Relaxed structures from a DFT study of the reaction CNH* → CN* + H* on Al/Ni-terminated NiAl(110) precovered with 6.4 CN per nm²

They can include metastable forms and reference structures, such as a clean host or a free molecule. Learned potentials proposed many of the starting structures, and made any amorphous part.

A slab (Al32C6N6Ni32), relaxed in rev-vdW-DF2 with the first 32 atoms held:
76
Lattice="9.9787 0 0 -3.3262 9.408 0 0 0 22.5" pbc="T T F"
Ni 0 0 6
Al 2.495 0 6
Ni 4.989 0 6
Al 7.484 0 6
Al -0.832 2.352 6
Ni 1.663 2.352 6
Al 4.158 2.352 6
Ni 6.652 2.352 6
Ni -1.663 4.704 6
Al 0.832 4.704 6
Ni 3.326 4.704 6
Al 5.821 4.704 6
Al -2.495 7.056 6
Ni 0 7.056 6
Al 2.495 7.056 6
Ni 4.989 7.056 6
Al 0.832 1.176 8.037
Ni 3.326 1.176 8.037
Al 5.821 1.176 8.037
Ni 8.316 1.176 8.037
Ni 0 3.528 8.037
Al 2.495 3.528 8.037
Ni 4.989 3.528 8.037
Al 7.484 3.528 8.037
Al -0.832 5.88 8.037
Ni 1.663 5.88 8.037
Al 4.158 5.88 8.037
Ni 6.653 5.88 8.037
Ni -1.663 8.232 8.037
Al 0.832 8.232 8.037
Ni 3.326 8.232 8.037
Al 5.821 8.232 8.037
Al 7.498 0.021 10.015
Al 9.13 2.329 10.009
Al 4.143 2.369 9.994
Al 0.829 4.708 10.04
Al 5.815 4.703 10.003
Al -2.482 7.045 9.999
Al 2.488 7.057 10.015
Al -0.83 9.406 10.005
Ni 4.982 0.016 10.116
Ni 1.647 2.362 10.147
Ni 5.001 7.053 10.107
Ni 6.631 2.347 10.165
Ni -1.645 4.697 10.167
Ni 3.314 4.734 10.171
Ni 0.014 7.057 10.165
Ni 6.656 9.383 10.17
Ni 3.334 1.2 11.888
Ni 4.98 3.512 11.9
Ni 6.65 5.883 11.889
Ni -1.655 8.206 11.902
Ni 3.347 8.263 11.911
Ni 8.279 1.121 12.041
Ni -0.044 3.458 12.018
Al 0.8 1.195 12.139
Al 7.517 3.5 12.146
Ni 1.678 5.913 12.051
Al 5.881 1.087 12.242
Al 2.397 3.617 12.176
Al -0.712 5.807 12.22
Al 4.073 5.972 12.202
Al 0.953 8.194 12.206
Al 5.714 8.255 12.232
C 3.688 2.7 13.397
C 5.365 5.003 13.384
C -2.03 6.736 13.393
C -0.398 9.083 13.381
N 1.956 0.403 13.506
N 4.663 1.972 13.516
C -0.703 2.528 13.489
N 6.377 4.329 13.509
N 6.941 7.413 13.514
C 1.206 6.074 13.84
N 8.739 1.773 14.251
N 0.89 6.181 14.969
